Relaxed crystal structures

Tl3BiTe (P21/m), relaxed in r2SCAN:
{"group": "P2_1/m", "cell": {"a": 7.323, "b": 4.597, "c": 10.594, "beta": 92.91}, "sites": [["Tl", "2e", 0.0001, 0.25, 0.146], ["Tl", "2e", 0.2338, 0.25, 0.5595], ["Tl", "2e", 0.4897, 0.25, 0.2667], ["Bi", "2e", 0.3659, 0.25, 0.9644], ["Te", "2e", 0.8307, 0.25, 0.6663]]}

BaSc2Bi2O (P4/mmm), relaxed in r2SCAN:
{"group": "P4/mmm", "cell": {"a": 4.401, "c": 8.124}, "sites": [["Ba", "1a", 0, 0, 0], ["Sc", "2e", 0, 0.5, 0.5], ["Bi", "2h", 0.5, 0.5, 0.2404], ["O", "1b", 0, 0, 0.5]]}

Tl3BiTe (P4/nmm), relaxed in r2SCAN:
{"group": "P4/nmm", "origin": 2, "cell": {"a": 4.915, "c": 13.824}, "sites": [["Tl", "4f", 0.75, 0.25, 0.1963], ["Tl", "2c", 0.25, 0.25, 0.5973], ["Bi", "2c", 0.25, 0.25, -0.0069], ["Te", "2c", 0.25, 0.25, 0.3702]]}
